Relaxed structures: P4/mmm TiAl(001) on Fd-3m Ti2C(100)

5 cells of TiAl(001) on 1 of Ti2C(100), with [2-10] along [011]; the film is strained by −2.9% and −2.9% in the plane and +3.2% along its normal. The learned potential PET-MAD placed the film on the substrate, for up to three pairs of terminations. DFT then relaxed up to 6 Å on each side of the interface, with the rest of the substrate held and the rest of the film rigid, and the same atoms of each slab alone.

The strained slab of P4/mmm TiAl(001) alone (15 Al and 15 Ti atoms), relaxed in r2SCAN+rVV10:
30
Lattice="6.0895 0 0 0 6.0895 0 0 0 24" pbc="T T F"
Ti 0.573 0.24 6.834
Ti 3.009 1.458 6.834
Ti 5.444 2.676 6.834
Ti 1.791 3.894 6.834
Ti 4.226 5.111 6.834
Al 4.835 0.849 8.846
Al 1.182 2.067 8.846
Al 3.617 3.285 8.846
Al 6.053 4.503 8.846
Al 2.4 5.721 8.846
Ti 0.573 0.24 10.957
Ti 3.009 1.458 10.957
Ti 5.444 2.676 10.957
Ti 1.791 3.894 10.957
Ti 4.226 5.112 10.957
Al 4.835 0.849 13.022
Al 1.182 2.067 13.022
Al 3.617 3.285 13.022
Al 6.053 4.503 13.022
Al 2.4 5.721 13.022
Ti 0.573 0.239 15.118
Ti 3.009 1.457 15.118
Ti 5.445 2.675 15.118
Ti 1.791 3.893 15.118
Ti 4.227 5.111 15.118
Al 4.833 0.849 17.119
Al 1.179 2.067 17.119
Al 3.615 3.284 17.119
Al 6.051 4.502 17.119
Al 2.397 5.72 17.119

The interface (15 Al, 12 C and 39 Ti atoms), relaxed in r2SCAN+rVV10:
66
Lattice="6.0895 0 0 0 6.0895 0 0 0 38.4" pbc="T T F"
C 1.515 0 7.565
C 4.572 6.088 7.567
Ti 3.043 1.426 7.718
Ti 3.044 4.661 7.716
Ti 6.089 1.419 7.796
Ti 0.002 4.67 7.789
Ti 4.506 0 9.777
C 3.044 1.513 9.777
Ti 1.597 3.045 9.786
Ti 4.488 3.047 9.786
C 3.044 4.576 9.775
Ti 1.582 6.088 9.778
Ti 0 1.595 11.936
Ti 3.044 1.598 11.864
C 1.52 3.044 11.889
C 4.57 3.044 11.888
Ti 0.001 4.496 11.934
Ti 3.045 4.496 11.866
C 6.082 1.518 14.029
Ti 1.437 3.042 13.989
Ti 4.643 3.045 13.984
C 6.084 4.571 14.026
Ti 1.442 0 14.078
Ti 4.63 0.001 14.079
Ti 6.073 1.44 16.119
Ti 6.077 4.642 16.112
C 4.546 0.007 16.18
Ti 3.055 4.633 16.244
C 1.521 6.077 16.176
Ti 3.017 1.448 16.253
Ti 1.639 3.039 18.2
Ti 4.538 3.073 18.248
Ti 4.453 0.083 18.297
Ti 1.542 6.001 18.277
C 2.981 1.536 18.439
C 3.085 4.554 18.404
Al 2.234 1.253 20.527
Al 3.323 4.64 20.468
Al 5.904 5.975 20.613
Al 4.683 2.21 20.747
Al 0.806 3.546 20.684
Ti 4.002 0.445 22.598
Ti 2.761 2.914 22.629
Ti 1.551 5.375 22.596
Ti 5.203 4.116 22.696
Ti 0.344 1.694 22.779
Al 2.173 1.076 24.766
Al 4.584 2.298 24.768
Al 0.951 3.526 24.771
Al 3.372 4.738 24.761
Al 5.813 5.947 24.768
Ti 3.987 0.472 26.846
Ti 0.334 1.69 26.846
Ti 2.769 2.908 26.846
Ti 5.205 4.126 26.846
Ti 1.552 5.344 26.846
Al 2.16 1.083 28.914
Al 4.596 2.301 28.914
Al 0.942 3.519 28.914
Al 3.378 4.737 28.914
Al 5.814 5.955 28.914
Ti 3.983 0.469 30.905
Ti 0.33 1.687 30.905
Ti 2.766 2.905 30.905
Ti 5.201 4.123 30.905
Ti 1.548 5.341 30.905

The strained slab of P4/mmm TiAl(001) alone (15 Al and 15 Ti atoms), relaxed in r2SCAN+rVV10:
30
Lattice="6.0895 0 0 0 6.0895 0 0 0 24" pbc="T T F"
Al 2.131 1.077 6.886
Al 4.567 2.295 6.886
Al 0.913 3.513 6.886
Al 3.349 4.731 6.886
Al 5.785 5.949 6.886
Ti 3.958 0.469 8.863
Ti 0.304 1.686 8.863
Ti 2.74 2.904 8.863
Ti 5.176 4.122 8.863
Ti 1.522 5.34 8.863
Al 2.132 1.078 10.988
Al 4.567 2.296 10.988
Al 0.914 3.513 10.988
Al 3.35 4.731 10.988
Al 5.785 5.949 10.988
Ti 3.959 0.469 13.06
Ti 0.305 1.687 13.06
Ti 2.741 2.905 13.06
Ti 5.177 4.122 13.06
Ti 1.523 5.34 13.06
Al 2.132 1.08 15.127
Al 4.568 2.297 15.127
Al 0.914 3.515 15.127
Al 3.35 4.733 15.127
Al 5.786 5.951 15.127
Ti 3.955 0.466 17.118
Ti 0.301 1.684 17.118
Ti 2.737 2.902 17.118
Ti 5.173 4.12 17.118
Ti 1.519 5.337 17.118
